Relaxed structures from a DFT study of interstitial O at the (211) twin boundary in C11b MoSi2

They can include metastable forms and reference structures, such as a clean host or a free molecule. Learned potentials proposed many of the starting structures, and made any amorphous part.

A periodic cell (Mo54OSi108), relaxed in r2SCAN with the first 27 atoms held:
163
Lattice="9.3072 3.9741 0 -2.8638 7.9482 0 0 0 25.7905" pbc="T T T"
Si 2.416 1.408 0
Mo 4.375 2.888 0
Si -0.39 4.099 0
Si 6.769 4.099 0
Si 4.564 5.382 0
Mo -0.637 6.862 0
Mo 6.523 6.862 0
Si 1.757 8.073 0
Si 6.712 9.357 0
Si 1.405 5.664 1.226
Si 8.564 5.664 1.226
Si 3.553 9.638 1.226
Mo 1.447 3.079 1.564
Mo 3.594 7.053 1.564
Mo 5.742 11.027 1.564
Si 3.587 4.451 1.991
Si -1.425 8.425 1.991
Si 5.735 8.425 1.991
Si 3.587 4.451 23.8
Si -1.425 8.425 23.8
Si 5.735 8.425 23.8
Mo 1.447 3.079 24.226
Mo 3.594 7.053 24.226
Mo 5.742 11.027 24.226
Si 1.405 5.664 24.564
Si 8.564 5.664 24.564
Si 3.553 9.638 24.564
Si 3.615 1.918 2.433
Si -1.397 5.892 2.434
Si 5.762 5.893 2.435
Mo 5.718 3.32 2.94
Mo 0.706 7.294 2.938
Mo 7.865 7.293 2.939
Si 0.69 4.711 3.414
Si 7.849 4.712 3.416
Si 2.839 8.685 3.414
Si 0.722 2.182 3.836
Si 2.871 6.156 3.834
Si 5.018 10.131 3.838
Mo 2.864 3.577 4.321
Mo -2.147 7.551 4.326
Mo 5.01 7.551 4.322
Si 5.005 4.987 4.816
Si -0.007 8.961 4.813
Si 7.151 8.96 4.815
Si 5.019 2.45 5.236
Si 0.007 6.421 5.235
Si 7.164 6.421 5.24
Mo -0.001 3.842 5.736
Mo 7.16 3.842 5.74
Mo 2.148 7.815 5.739
Si -0.003 1.259 6.197
Si 2.145 5.237 6.194
Si 4.291 9.211 6.199
Si 2.146 2.703 6.658
Si 4.295 6.677 6.664
Si 6.44 10.65 6.667
Mo 4.291 4.096 7.133
Mo -0.712 8.076 7.136
Mo 6.432 8.069 7.13
Si -0.726 5.487 7.613
Si 6.433 5.489 7.627
Si 1.432 9.469 7.594
Si -0.719 2.949 8.043
Si 1.434 6.929 8.048
Si 6.445 2.954 8.056
Mo 1.439 4.355 8.528
Mo 8.588 4.352 8.542
Mo 3.561 8.339 8.554
Si 1.417 1.792 9.002
Si 3.572 5.754 9.023
Si 5.707 9.723 9.029
Si -1.437 7.18 9.442
Si 3.599 3.227 9.463
Si 5.743 7.19 9.455
Mo -1.423 4.614 9.903
Mo 5.729 4.62 9.926
Mo 0.697 8.582 9.98
Si 0.693 5.976 10.371
Si 7.842 6.026 10.443
Si 2.829 9.999 10.439
Si 0.702 3.484 10.88
Si 7.854 3.496 10.891
Si 2.873 7.442 10.886
Mo 0.667 0.915 11.242
Mo 2.845 4.872 11.31
Mo 4.981 8.813 11.316
Si -2.21 6.152 11.647
Si 2.873 2.357 11.709
Si 5.045 6.233 11.667
Si 0.115 7.619 12.212
Si -0.292 2.592 12.901
Si 4.695 3.836 12.94
Mo -0.083 5.073 12.855
Mo 7.053 5.07 12.89
Si 6.805 7.787 12.917
Mo 2.112 9.025 12.877
Si 4.05 10.507 12.895
Si 2.016 6.482 12.973
O -1.208 8.202 12.95
Si 2.88 2.287 14.125
Si -2.201 6.179 14.149
Si 5.029 6.248 14.142
Mo 2.858 4.846 14.496
Mo 4.974 8.818 14.475
Mo 0.666 0.918 14.57
Si 0.708 3.488 14.919
Si 7.85 3.498 14.911
Si 2.84 7.484 14.947
Si 0.668 6.038 15.339
Si 7.841 6.033 15.351
Si 2.813 10.009 15.359
Mo -1.43 4.619 15.869
Mo 5.732 4.626 15.858
Mo 0.724 8.619 15.892
Si 3.599 3.224 16.348
Si -1.398 7.202 16.317
Si 5.747 7.199 16.344
Si 1.42 1.801 16.795
Si 3.569 5.761 16.771
Si 5.718 9.735 16.761
Mo 8.586 4.36 17.25
Mo 3.579 8.343 17.247
Mo 1.428 4.376 17.255
Si -0.717 2.96 17.747
Si 6.448 2.958 17.74
Si 1.431 6.929 17.739
Si -0.728 5.5 18.164
Si 6.436 5.495 18.164
Si 1.425 9.473 18.171
Mo 4.294 4.106 18.667
Mo -0.722 8.078 18.664
Mo 6.439 8.076 18.665
Si 2.147 2.712 19.129
Si 4.296 6.683 19.126
Si 6.444 10.656 19.122
Si -0.002 1.266 19.592
Si 2.145 5.244 19.593
Si 4.293 9.216 19.593
Mo 0.001 3.847 20.056
Mo 7.161 3.846 20.054
Mo 2.149 7.82 20.056
Si 7.166 6.426 20.549
Si 5.019 2.452 20.551
Si 0.008 6.426 20.551
Si 5.006 4.992 20.975
Si -0.005 8.965 20.972
Si 7.153 8.966 20.974
Mo 2.865 3.581 21.471
Mo -2.147 7.554 21.47
Mo 5.012 7.555 21.471
Si 0.723 2.185 21.952
Si 2.871 6.16 21.952
Si 5.019 10.133 21.952
Si 0.691 4.715 22.375
Si 7.851 4.715 22.374
Si 2.839 8.689 22.375
Mo 5.72 3.323 22.854
Mo 0.707 7.297 22.855
Mo 7.867 7.296 22.855
Si 3.614 1.919 23.352
Si -1.397 5.893 23.353
Si 5.763 5.894 23.353

A periodic cell (Mo54OSi108), relaxed in r2SCAN with the first 27 atoms held:
163
Lattice="9.3072 3.9741 0 -2.8638 7.9482 0 0 0 25.7905" pbc="T T T"
Si 2.416 1.408 0
Mo 4.375 2.888 0
Si -0.39 4.099 0
Si 6.769 4.099 0
Si 4.564 5.382 0
Mo -0.637 6.862 0
Mo 6.523 6.862 0
Si 1.757 8.073 0
Si 6.712 9.357 0
Si 1.405 5.664 1.226
Si 8.564 5.664 1.226
Si 3.553 9.638 1.226
Mo 1.447 3.079 1.564
Mo 3.594 7.053 1.564
Mo 5.742 11.027 1.564
Si 3.587 4.451 1.991
Si -1.425 8.425 1.991
Si 5.735 8.425 1.991
Si 3.587 4.451 23.8
Si -1.425 8.425 23.8
Si 5.735 8.425 23.8
Mo 1.447 3.079 24.226
Mo 3.594 7.053 24.226
Mo 5.742 11.027 24.226
Si 1.405 5.664 24.564
Si 8.564 5.664 24.564
Si 3.553 9.638 24.564
Si 3.615 1.92 2.44
Si -1.396 5.894 2.441
Si 5.763 5.894 2.441
Mo 5.72 3.321 2.942
Mo 0.709 7.295 2.942
Mo 7.868 7.296 2.942
Si 0.694 4.713 3.42
Si 7.853 4.714 3.42
Si 2.842 8.688 3.419
Si 0.726 2.186 3.842
Si 2.875 6.159 3.84
Si 5.022 10.134 3.842
Mo 2.868 3.581 4.327
Mo -2.143 7.555 4.33
Mo 5.015 7.555 4.328
Si 5.01 4.991 4.823
Si -0.002 8.965 4.82
Si 7.158 8.964 4.823
Si 5.025 2.454 5.245
Si 0.013 6.426 5.245
Si 7.171 6.427 5.248
Mo 0.006 3.847 5.746
Mo 7.166 3.847 5.746
Mo 2.156 7.82 5.748
Si 0.002 1.269 6.208
Si 2.153 5.241 6.206
Si 4.301 9.217 6.207
Si 2.155 2.71 6.672
Si 4.303 6.683 6.674
Si 6.449 10.657 6.672
Mo 4.301 4.102 7.144
Mo -0.705 8.08 7.144
Mo 6.444 8.079 7.142
Si -0.715 5.493 7.631
Si 6.441 5.498 7.634
Si 1.439 9.471 7.615
Si -0.706 2.964 8.068
Si 6.455 2.961 8.065
Si 1.445 6.935 8.062
Mo 1.447 4.364 8.549
Mo 8.595 4.371 8.553
Mo 3.583 8.345 8.562
Si 1.43 1.795 9.024
Si 3.586 5.758 9.038
Si 5.726 9.739 9.041
Si -1.425 7.192 9.442
Si 3.61 3.227 9.473
Si 5.759 7.213 9.47
Mo -1.419 4.639 9.947
Mo 5.743 4.627 9.949
Mo 0.725 8.586 9.981
Si 0.71 6.005 10.422
Si 7.835 6.037 10.433
Si 2.846 10.008 10.451
Si 0.712 3.495 10.884
Si 7.885 3.496 10.892
Si 2.904 7.464 10.888
Mo 0.695 0.903 11.281
Mo 2.861 4.86 11.321
Mo 5.02 8.85 11.328
Si 2.846 2.288 11.712
Si -2.117 6.284 11.719
Si 5.054 6.262 11.677
Si -0.103 7.708 12.299
Si 4.721 3.849 12.844
Mo -0.043 5.022 12.849
Si -0.241 2.553 12.879
Mo 7.092 5.059 12.9
Si 1.958 6.51 12.903
Si 6.854 7.804 12.875
Mo 2.134 9.059 12.864
Si 4.06 10.515 12.894
O -0.391 7.871 13.961
Si 2.953 2.418 14.096
Si 5.045 6.248 14.113
Si 7.077 10.154 14.11
Mo 0.718 0.86 14.457
Mo 2.873 4.873 14.48
Mo 4.97 8.813 14.479
Si 0.713 3.474 14.874
Si 7.86 3.499 14.898
Si 2.859 7.466 14.882
Si 7.799 6.043 15.346
Si 2.83 9.998 15.335
Si 0.709 5.961 15.378
Mo 0.667 8.565 15.754
Mo -1.428 4.629 15.854
Mo 5.731 4.621 15.86
Si 3.604 3.221 16.339
Si 5.737 7.199 16.321
Si -1.478 7.16 16.391
Si 1.404 1.781 16.756
Si 3.569 5.762 16.753
Si 5.692 9.723 16.751
Mo 1.427 4.346 17.228
Mo 8.578 4.37 17.222
Mo 3.535 8.342 17.226
Si -0.726 2.95 17.727
Si 6.436 2.955 17.73
Si 1.421 6.93 17.72
Si -0.728 5.482 18.165
Si 6.42 5.495 18.16
Si 1.42 9.473 18.192
Mo 4.281 4.098 18.649
Mo -0.719 8.078 18.642
Mo 6.423 8.076 18.645
Si 2.138 2.702 19.124
Si 4.285 6.68 19.119
Si 6.43 10.649 19.123
Si -0.013 1.262 19.584
Si 2.136 5.236 19.581
Si 4.283 9.211 19.587
Mo -0.009 3.841 20.039
Mo 7.154 3.844 20.038
Mo 2.138 7.816 20.038
Si 5.012 2.451 20.548
Si 0 6.421 20.547
Si 7.158 6.423 20.544
Si 4.997 4.989 20.971
Si -0.013 8.961 20.976
Si 7.146 8.96 20.971
Mo 2.856 3.578 21.461
Mo -2.152 7.552 21.456
Mo 5.004 7.552 21.46
Si 0.717 2.183 21.951
Si 2.866 6.155 21.953
Si 5.013 10.131 21.952
Si 0.686 4.71 22.372
Si 7.846 4.711 22.371
Si 2.834 8.684 22.372
Mo 5.715 3.319 22.844
Mo 0.703 7.292 22.845
Mo 7.862 7.293 22.844
Si 3.612 1.919 23.353
Si -1.4 5.892 23.352
Si 5.76 5.892 23.352

A periodic cell (Mo54OSi108), relaxed in r2SCAN with the first 27 atoms held:
163
Lattice="9.3072 3.9741 0 -2.8638 7.9482 0 0 0 25.7905" pbc="T T T"
Si 2.416 1.408 0
Mo 4.375 2.888 0
Si -0.39 4.099 0
Si 6.769 4.099 0
Si 4.564 5.382 0
Mo -0.637 6.862 0
Mo 6.523 6.862 0
Si 1.757 8.073 0
Si 6.712 9.357 0
Si 1.405 5.664 1.226
Si 8.564 5.664 1.226
Si 3.553 9.638 1.226
Mo 1.447 3.079 1.564
Mo 3.594 7.053 1.564
Mo 5.742 11.027 1.564
Si 3.587 4.451 1.991
Si -1.425 8.425 1.991
Si 5.735 8.425 1.991
Si 3.587 4.451 23.8
Si -1.425 8.425 23.8
Si 5.735 8.425 23.8
Mo 1.447 3.079 24.226
Mo 3.594 7.053 24.226
Mo 5.742 11.027 24.226
Si 1.405 5.664 24.564
Si 8.564 5.664 24.564
Si 3.553 9.638 24.564
Si 3.615 1.919 2.436
Si -1.397 5.893 2.437
Si 5.763 5.894 2.436
Mo 5.72 3.322 2.935
Mo 0.708 7.295 2.936
Mo 7.867 7.295 2.936
Si 0.691 4.713 3.416
Si 7.851 4.713 3.417
Si 2.841 8.688 3.414
Si 0.723 2.184 3.838
Si 2.872 6.158 3.837
Si 5.019 10.133 3.839
Mo 2.865 3.578 4.318
Mo -2.147 7.553 4.321
Mo 5.013 7.553 4.321
Si 5.008 4.99 4.813
Si -0.006 8.961 4.815
Si 7.153 8.964 4.817
Si 5.02 2.451 5.238
Si 0.007 6.423 5.238
Si 7.167 6.425 5.242
Mo 0 3.843 5.734
Mo 7.162 3.844 5.736
Mo 2.151 7.819 5.733
Si -0.004 1.264 6.201
Si 2.146 5.237 6.196
Si 4.295 9.214 6.2
Si 2.15 2.7 6.653
Si 4.297 6.681 6.664
Si 6.444 10.655 6.668
Mo 4.295 4.101 7.12
Mo -0.72 8.073 7.128
Mo 6.439 8.076 7.129
Si -0.728 5.495 7.619
Si 6.435 5.496 7.626
Si 1.424 9.47 7.619
Si 1.442 6.934 8.027
Si -0.711 2.953 8.053
Si 6.447 2.957 8.05
Mo 1.437 4.359 8.524
Mo 8.586 4.364 8.544
Mo 3.577 8.344 8.545
Si 1.419 1.787 9.025
Si 3.57 5.765 9.028
Si 5.724 9.736 9.031
Si 3.602 3.233 9.419
Si -1.401 7.197 9.479
Si 5.744 7.206 9.458
Mo -1.419 4.624 9.921
Mo 5.723 4.632 9.928
Mo 0.726 8.605 9.913
Si 0.723 5.987 10.31
Si 7.822 6.026 10.426
Si 2.832 10.011 10.438
Si 0.675 3.484 10.919
Si 7.854 3.488 10.879
Si 2.844 7.489 10.873
Mo 0.669 0.883 11.288
Mo 2.823 4.864 11.303
Mo 4.999 8.834 11.312
Si 2.944 2.352 11.613
Si -2.178 6.222 11.659
Si 5.038 6.255 11.668
Si -0.283 2.505 12.895
Si 4.672 3.857 12.895
Mo -0.16 4.928 12.899
Mo 7.057 5.049 12.895
Si 2.054 6.572 12.894
O 0.381 6.9 12.888
Si 6.834 7.771 12.897
Si -0.412 8.338 12.897
Mo 2.165 9.128 12.895
Si 4.071 10.521 12.895
Si -2.178 6.222 14.133
Si 5.037 6.255 14.123
Si 2.943 2.354 14.177
Mo 0.667 0.882 14.503
Mo 2.822 4.865 14.487
Mo 4.998 8.833 14.478
Si 0.673 3.482 14.873
Si 7.852 3.487 14.912
Si 2.842 7.489 14.916
Si 7.82 6.026 15.366
Si 2.83 10.011 15.352
Si 0.719 5.986 15.475
Mo -1.422 4.623 15.871
Mo 5.721 4.631 15.863
Mo 0.723 8.604 15.875
Si -1.404 7.197 16.313
Si 5.742 7.205 16.333
Si 3.599 3.233 16.371
Si 1.418 1.787 16.765
Si 3.568 5.765 16.762
Si 5.722 9.736 16.761
Mo 8.584 4.363 17.247
Mo 3.575 8.343 17.245
Mo 1.435 4.359 17.266
Si -0.713 2.953 17.738
Si 6.445 2.956 17.74
Si 1.439 6.933 17.762
Si -0.729 5.494 18.172
Si 6.434 5.496 18.165
Si 1.422 9.47 18.171
Mo 4.293 4.101 18.67
Mo -0.721 8.073 18.663
Mo 6.437 8.076 18.662
Si 2.148 2.7 19.137
Si 4.296 6.681 19.126
Si 6.443 10.655 19.123
Si -0.005 1.264 19.59
Si 2.145 5.236 19.594
Si 4.294 9.214 19.59
Mo -0.001 3.842 20.056
Mo 7.16 3.844 20.054
Mo 2.15 7.819 20.057
Si 7.166 6.425 20.549
Si 5.019 2.451 20.552
Si 0.006 6.423 20.552
Si 5.007 4.99 20.977
Si -0.007 8.961 20.976
Si 7.152 8.964 20.973
Mo 2.865 3.578 21.472
Mo -2.147 7.552 21.47
Mo 5.012 7.553 21.47
Si 0.722 2.183 21.952
Si 2.871 6.158 21.953
Si 5.019 10.133 21.951
Si 0.691 4.713 22.375
Si 7.851 4.713 22.374
Si 2.84 8.688 22.376
Mo 5.719 3.322 22.855
Mo 0.708 7.295 22.854
Mo 7.866 7.295 22.854
Si 3.615 1.919 23.354
Si -1.397 5.893 23.353
Si 5.763 5.894 23.354

A periodic cell (Mo54OSi108), relaxed in r2SCAN with the first 27 atoms held:
163
Lattice="9.3072 3.9741 0 -2.8638 7.9482 0 0 0 25.7905" pbc="T T T"
Si 2.416 1.408 0
Mo 4.375 2.888 0
Si -0.39 4.099 0
Si 6.769 4.099 0
Si 4.564 5.382 0
Mo -0.637 6.862 0
Mo 6.523 6.862 0
Si 1.757 8.073 0
Si 6.712 9.357 0
Si 1.405 5.664 1.226
Si 8.564 5.664 1.226
Si 3.553 9.638 1.226
Mo 1.447 3.079 1.564
Mo 3.594 7.053 1.564
Mo 5.742 11.027 1.564
Si 3.587 4.451 1.991
Si -1.425 8.425 1.991
Si 5.735 8.425 1.991
Si 3.587 4.451 23.8
Si -1.425 8.425 23.8
Si 5.735 8.425 23.8
Mo 1.447 3.079 24.226
Mo 3.594 7.053 24.226
Mo 5.742 11.027 24.226
Si 1.405 5.664 24.564
Si 8.564 5.664 24.564
Si 3.553 9.638 24.564
Si 3.608 1.913 2.438
Si -1.404 5.887 2.438
Si 5.756 5.888 2.438
Mo 5.71 3.315 2.938
Mo 0.697 7.287 2.941
Mo 7.857 7.287 2.941
Si 0.681 4.704 3.418
Si 7.84 4.705 3.416
Si 2.829 8.679 3.414
Si 0.711 2.174 3.839
Si 2.859 6.145 3.835
Si 5.006 10.123 3.837
Mo 2.848 3.566 4.322
Mo -2.16 7.541 4.326
Mo 4.996 7.541 4.324
Si 4.987 4.977 4.817
Si -0.024 8.95 4.817
Si 7.136 8.95 4.82
Si 5 2.434 5.235
Si -0.011 6.407 5.242
Si 7.148 6.408 5.242
Mo -0.022 3.827 5.744
Mo 7.137 3.826 5.737
Mo 2.13 7.798 5.733
Si -0.029 1.246 6.201
Si 2.123 5.218 6.202
Si 4.272 9.194 6.197
Si 2.118 2.683 6.67
Si 4.269 6.659 6.667
Si 6.415 10.634 6.664
Mo 4.263 4.079 7.124
Mo -0.742 8.055 7.135
Mo 6.407 8.056 7.132
Si -0.752 5.47 7.633
Si 6.397 5.474 7.624
Si 1.405 9.449 7.588
Si 6.41 2.929 8.044
Si 1.414 6.897 8.05
Si -0.744 2.929 8.059
Mo 8.545 4.34 8.531
Mo 1.403 4.335 8.555
Mo 3.532 8.311 8.554
Si 1.374 1.75 9.043
Si 3.532 5.721 9.044
Si 5.686 9.705 9.023
Si 3.544 3.175 9.436
Si -1.479 7.159 9.445
Si 5.71 7.174 9.454
Mo -1.464 4.583 9.932
Mo 5.687 4.591 9.915
Mo 0.723 8.527 9.886
Si 0.658 5.972 10.448
Si 7.769 6.024 10.419
Si 2.816 9.97 10.436
Si 7.786 3.46 10.847
Si 0.691 3.43 10.885
Si 2.853 7.431 10.898
Mo 0.456 0.825 11.324
Mo 2.84 4.776 11.349
Mo 4.957 8.802 11.307
Si -2.211 6.222 11.644
Si 5.024 6.211 11.666
Si 3.266 2.329 11.759
O -0.366 8.649 11.775
Si 6.87 7.83 12.841
Si -0.231 2.592 12.916
Mo -0.056 5.101 12.92
Mo 7.084 5.079 12.906
Si 1.956 6.531 12.881
Si 4.137 10.534 12.901
Mo 2.248 9.048 13.001
Si 4.797 3.872 13.093
Si -0.106 7.825 13.369
Si -2.076 6.329 14.066
Si 5.097 6.309 14.118
Si 2.882 2.334 14.157
Mo 0.723 0.933 14.505
Mo 2.881 4.894 14.489
Mo 5.06 8.876 14.468
Si 0.724 3.538 14.907
Si 7.915 3.523 14.911
Si 2.932 7.471 14.919
Si 0.723 6.047 15.367
Si 7.853 6.066 15.35
Si 2.873 10.025 15.353
Mo 5.761 4.645 15.84
Mo 0.75 8.609 15.838
Mo -1.39 4.668 15.854
Si 3.635 3.253 16.349
Si -1.395 7.225 16.343
Si 5.788 7.239 16.327
Si 1.453 1.821 16.777
Si 3.61 5.784 16.765
Si 5.755 9.764 16.754
Mo 1.468 4.391 17.25
Mo 8.616 4.399 17.237
Mo 3.611 8.367 17.238
Si -0.687 2.988 17.723
Si 6.476 2.981 17.731
Si 1.465 6.955 17.734
Si -0.697 5.517 18.162
Si 6.46 5.518 18.164
Si 1.459 9.488 18.181
Mo 4.322 4.121 18.659
Mo -0.692 8.099 18.654
Mo 6.462 8.097 18.654
Si 2.17 2.727 19.125
Si 4.321 6.7 19.123
Si 6.466 10.675 19.12
Si 0.017 1.286 19.587
Si 2.167 5.258 19.591
Si 4.317 9.233 19.589
Mo 0.019 3.862 20.048
Mo 7.181 3.862 20.046
Mo 2.171 7.834 20.048
Si 0.025 6.439 20.549
Si 7.184 6.441 20.546
Si 5.038 2.466 20.55
Si 5.022 5.003 20.975
Si 0.01 8.976 20.975
Si 7.169 8.977 20.971
Mo 2.878 3.591 21.467
Mo -2.134 7.566 21.465
Mo 5.026 7.565 21.466
Si 0.734 2.194 21.95
Si 2.883 6.167 21.952
Si 5.031 10.142 21.95
Si 0.7 4.721 22.372
Si 7.86 4.722 22.371
Si 2.849 8.695 22.373
Mo 5.728 3.329 22.852
Mo 0.716 7.303 22.852
Mo 7.875 7.303 22.852
Si 3.621 1.924 23.355
Si -1.391 5.899 23.353
Si 5.769 5.899 23.354

A periodic cell (Mo54OSi108), relaxed in r2SCAN with the first 27 atoms held:
163
Lattice="9.3072 3.9741 0 -2.8638 7.9482 0 0 0 25.7905" pbc="T T T"
Si 2.416 1.408 0
Mo 4.375 2.888 0
Si -0.39 4.099 0
Si 6.769 4.099 0
Si 4.564 5.382 0
Mo -0.637 6.862 0
Mo 6.523 6.862 0
Si 1.757 8.073 0
Si 6.712 9.357 0
Si 1.405 5.664 1.226
Si 8.564 5.664 1.226
Si 3.553 9.638 1.226
Mo 1.447 3.079 1.564
Mo 3.594 7.053 1.564
Mo 5.742 11.027 1.564
Si 3.587 4.451 1.991
Si -1.425 8.425 1.991
Si 5.735 8.425 1.991
Si 3.587 4.451 23.8
Si -1.425 8.425 23.8
Si 5.735 8.425 23.8
Mo 1.447 3.079 24.226
Mo 3.594 7.053 24.226
Mo 5.742 11.027 24.226
Si 1.405 5.664 24.564
Si 8.564 5.664 24.564
Si 3.553 9.638 24.564
Si 3.61 1.918 2.439
Si -1.401 5.893 2.44
Si 5.759 5.893 2.437
Mo 5.714 3.32 2.936
Mo 0.701 7.294 2.938
Mo 7.862 7.295 2.938
Si 0.685 4.713 3.418
Si 7.846 4.713 3.416
Si 2.834 8.686 3.415
Si 0.716 2.184 3.84
Si 2.864 6.157 3.838
Si 5.013 10.132 3.838
Mo 2.857 3.578 4.322
Mo -2.156 7.553 4.323
Mo 5.005 7.553 4.322
Si 4.999 4.989 4.811
Si -0.016 8.961 4.821
Si 7.144 8.964 4.821
Si 5.009 2.448 5.237
Si -0.005 6.423 5.245
Si 7.157 6.424 5.242
Mo -0.012 3.845 5.741
Mo 7.147 3.843 5.736
Mo 2.139 7.815 5.735
Si -0.016 1.265 6.202
Si 2.132 5.238 6.197
Si 4.283 9.212 6.198
Si 2.131 2.704 6.664
Si 4.284 6.679 6.663
Si 6.431 10.654 6.669
Mo 4.282 4.101 7.121
Mo -0.737 8.074 7.136
Mo 6.426 8.075 7.135
Si -0.747 5.499 7.643
Si 6.422 5.491 7.624
Si 1.414 9.462 7.614
Si 6.433 2.954 8.048
Si 1.418 6.921 8.05
Si -0.734 2.958 8.057
Mo 1.412 4.37 8.543
Mo 8.57 4.361 8.533
Mo 3.561 8.334 8.542
Si 1.398 1.789 9.023
Si 3.556 5.758 9.02
Si 5.7 9.738 9.034
Si 3.576 3.223 9.398
Si -1.433 7.215 9.497
Si 5.733 7.204 9.454
Mo 5.712 4.615 9.937
Mo 0.704 8.597 9.903
Mo -1.452 4.622 9.955
Si 7.831 6.011 10.418
Si 2.816 9.994 10.419
Si 0.652 6.028 10.458
Si 0.669 3.493 10.862
Si 7.857 3.501 10.886
Si 2.837 7.467 10.859
Mo 0.606 0.919 11.313
Mo 2.846 4.83 11.287
Mo 4.962 8.843 11.305
Si 2.992 2.274 11.613
Si 5.009 6.254 11.643
Si -2.129 6.299 11.687
Si 4.688 3.845 12.808
Si 6.792 7.862 12.823
O 1.88 2.022 12.949
Si -0.413 2.624 12.919
Mo -0.038 5.058 12.942
Mo 7.002 5.053 12.893
Si 1.999 6.469 12.86
Mo 2.105 8.989 12.907
Si 4.032 10.512 12.895
Si -0.06 7.593 13.493
Si 3.126 2.363 14.149
Si -2.134 6.25 14.072
Si 5.055 6.244 14.128
Mo 0.761 0.875 14.468
Mo 2.886 4.851 14.497
Mo 5.005 8.84 14.462
Si 7.902 3.517 14.873
Si 2.905 7.445 14.903
Si 0.689 3.509 14.95
Si 7.838 6.023 15.34
Si 0.721 6 15.379
Si 2.867 9.994 15.364
Mo 0.734 8.574 15.826
Mo -1.41 4.634 15.863
Mo 5.75 4.618 15.863
Si -1.418 7.193 16.336
Si 5.768 7.209 16.321
Si 3.614 3.237 16.389
Si 5.722 9.735 16.749
Si 1.447 1.786 16.758
Si 3.601 5.763 16.768
Mo 8.607 4.371 17.229
Mo 3.587 8.34 17.237
Mo 1.454 4.362 17.253
Si -0.702 2.957 17.73
Si 6.465 2.96 17.733
Si 1.451 6.929 17.74
Si -0.717 5.493 18.166
Si 6.448 5.497 18.159
Si 1.451 9.462 18.191
Mo 4.308 4.101 18.664
Mo -0.702 8.077 18.651
Mo 6.447 8.076 18.653
Si 2.157 2.704 19.13
Si 4.31 6.681 19.128
Si 6.455 10.656 19.118
Si 0.008 1.265 19.585
Si 2.157 5.24 19.598
Si 4.306 9.214 19.589
Mo 0.01 3.845 20.047
Mo 7.172 3.846 20.044
Mo 2.16 7.817 20.05
Si 7.175 6.426 20.546
Si 5.029 2.451 20.553
Si 0.015 6.424 20.55
Si 5.016 4.99 20.979
Si 0.001 8.962 20.976
Si 7.16 8.964 20.971
Mo 2.871 3.578 21.467
Mo -2.141 7.554 21.463
Mo 5.018 7.554 21.467
Si 0.727 2.184 21.951
Si 2.877 6.158 21.955
Si 5.025 10.133 21.951
Si 0.694 4.712 22.374
Si 7.856 4.714 22.372
Si 2.844 8.687 22.375
Mo 5.724 3.322 22.85
Mo 7.87 7.295 22.849
Mo 0.711 7.295 22.851
Si 3.618 1.919 23.357
Si -1.394 5.893 23.354
Si 5.767 5.894 23.356
